Relaxed crystal structures

ErPt3Ga2 (P63/mmc), relaxed in r2SCAN:
{"group": "P6_3/mmc", "cell": {"a": 4.354, "c": 12.317}, "sites": [["Er", "2b", 0, 0, 0.25], ["Pt", "2a", 0, 0, 0], ["Pt", "4f", "1/3", "2/3", 0.1256], ["Ga", "4f", "1/3", "2/3", 0.5852]]}

MgNi3Ga2 (P63/mmc), relaxed in r2SCAN:
{"group": "P6_3/mmc", "cell": {"a": 4.038, "c": 10.96}, "sites": [["Mg", "2b", 0, 0, 0.25], ["Ni", "2a", 0, 0, 0], ["Ni", "4f", "1/3", "2/3", 0.1293], ["Ga", "4f", "1/3", "2/3", 0.5921]]}

MgPt3Ga2 (P63/mmc), relaxed in r2SCAN:
{"group": "P6_3/mmc", "cell": {"a": 4.28, "c": 11.865}, "sites": [["Mg", "2b", 0, 0, 0.25], ["Pt", "2a", 0, 0, 0], ["Pt", "4f", "1/3", "2/3", 0.1307], ["Ga", "4f", "1/3", "2/3", 0.5921]]}
